Relaxed crystal structures

GaN (P63mc), relaxed in r2SCAN+rVV10:
{"group": "P6_3mc", "cell": {"a": 3.175, "c": 10.356}, "sites": [["Ga", "2a", 0, 0, 0], ["N", "2a", 0, 0, 0.188], ["Ga", "2b", "1/3", "2/3", 0.2503], ["N", "2b", "1/3", "2/3", 0.4381]]}

BeS (P63mc), relaxed in r2SCAN+rVV10:
{"group": "P6_3mc", "cell": {"a": 3.431, "c": 11.259}, "sites": [["Be", "2a", 0, 0, 0], ["S", "2a", 0, 0, 0.1867], ["Be", "2b", "1/3", "2/3", 0.2496], ["S", "2b", "1/3", "2/3", 0.4374]]}

BeS (P63mc), relaxed in rev-vdW-DF2:
{"group": "P6_3mc", "cell": {"a": 3.432, "c": 11.264}, "sites": [["Be", "2a", 0, 0, 0], ["S", "2a", 0, 0, 0.1867], ["Be", "2b", "1/3", "2/3", 0.2495], ["S", "2b", "1/3", "2/3", 0.4373]]}
